Relaxed surfaces of BaTaAlO5 (Cmce)

Miller indices refer to the conventional cell with roughly a = 5.7 Å, b = 9.9 Å, c = 14.6 Å. A slab's termination, or an adsorbate's site, needn't be the most stable one. Unless it was free, the lattice is the bulk crystal's, which may come from another functional.

A (001) slab (4 Al, 4 Ba, 20 O and 4 Ta atoms), relaxed in r2SCAN:
32
Lattice="5.7581 0 0 2.879 5.0551 0 0 0 28.0137" pbc="T T F"
O 4.324 4.258 8.106
O 7.192 4.258 8.106
Ba 2.879 1.682 8.17
O 5.758 1.708 8.174
Al 5.758 0.038 8.703
Ta 5.758 3.433 9.208
O 4.301 2.623 10.343
O 7.216 2.623 10.343
O 5.758 4.949 10.368
O 2.879 4.993 10.446
Ta 2.879 3.395 11.471
Al 5.758 5.043 12.118
O 2.879 1.689 12.599
O 4.301 4.178 12.685
O 7.215 4.178 12.685
Ba 5.758 1.662 12.833
Ba 2.879 3.394 15.181
O 1.422 0.877 15.329
O 4.336 0.877 15.329
O 5.758 3.366 15.415
Al 2.879 0.012 15.896
Ta 5.758 1.661 16.542
O 2.879 0.106 17.646
O 5.758 0.062 17.567
O 1.422 2.432 17.671
O 4.336 2.432 17.671
Ta 2.879 1.622 18.806
Al 2.879 5.017 19.311
O 2.879 3.347 19.839
Ba 5.758 3.373 19.844
O 1.445 0.797 19.908
O 4.313 0.797 19.908
